Relaxed crystal structures

CoTe3 (Im-3), relaxed in r2SCAN+rVV10:
{"group": "Im-3", "cell": {"a": 9.424}, "sites": [["Co", "8c", 0.25, 0.25, 0.25], ["Te", "24g", 0, 0.3238, 0.1453]]}

ReTe3 (Im-3), relaxed in r2SCAN+rVV10:
{"group": "Im-3", "cell": {"a": 9.496}, "sites": [["Re", "8c", 0.25, 0.25, 0.25], ["Te", "24g", 0, 0.3262, 0.1533]]}

CoTe3 (P21/c), relaxed in r2SCAN+rVV10:
{"group": "P2_1/c", "cell": {"a": 8.847, "b": 6.365, "c": 14.186, "beta": 108.32}, "sites": [["Co", "4e", 0.6632, -0.0126, 0.331], ["Co", "4e", 0.1716, -0.0183, 0.3325], ["Te", "4e", 0.1252, 0.3615, 0.2498], ["Te", "4e", 0.7972, 0.3682, 0.5827], ["Te", "4e", 0.4581, 0.3863, 0.9088], ["Te", "4e", 0.4659, 0.1179, 0.1694], ["Te", "4e", 0.1355, 0.1176, 0.4973], ["Te", "4e", 0.7908, 0.1475, 0.83]]}

NiTe3 (Pnnm), relaxed in r2SCAN+rVV10:
{"group": "Pnnm", "cell": {"a": 5.373, "b": 6.404, "c": 11.627}, "sites": [["Ni", "4e", 0, 0, 0.3301], ["Te", "4g", 0.2211, 0.3711, 0], ["Te", "8h", 0.2089, 0.3659, 0.3325]]}

CoTe3 (P-31m), relaxed in r2SCAN+rVV10:
{"group": "P-31m", "cell": {"a": 6.773, "c": 5.04}, "sites": [["Co", "2c", "1/3", "2/3", 0], ["Te", "6k", 0.3631, 0, 0.2642]]}

CoTe3 (P21/c), relaxed in r2SCAN+rVV10:
{"group": "P2_1/c", "cell": {"a": 9.498, "b": 6.263, "c": 6.427, "beta": 92.27}, "sites": [["Co", "4e", 0.3343, 0.0001, 0.6653], ["Te", "4e", 0.0839, 0.3319, 0.1014], ["Te", "4e", 0.4115, 0.3666, 0.8109], ["Te", "4e", 0.7455, 0.361, 0.4816]]}

ReTe3 (I4mm), relaxed in r2SCAN+rVV10:
{"group": "I4mm", "cell": {"a": 10.908, "c": 12.909}, "sites": [["Re", "8c", 0.1209, 0.1209, 0], ["Re", "2a", 0, 0, 0.1481], ["Re", "2a", 0, 0, 0.8516], ["Te", "8d", 0.2498, 0, 0.1489], ["Te", "8d", 0.249, 0, 0.8501], ["Te", "8c", 0.294, 0.294, 0.9418], ["Te", "8d", 0.3055, 0, 0.5461], ["Te", "2a", 0, 0, 0.3565], ["Te", "2a", 0, 0, 0.6468]]}
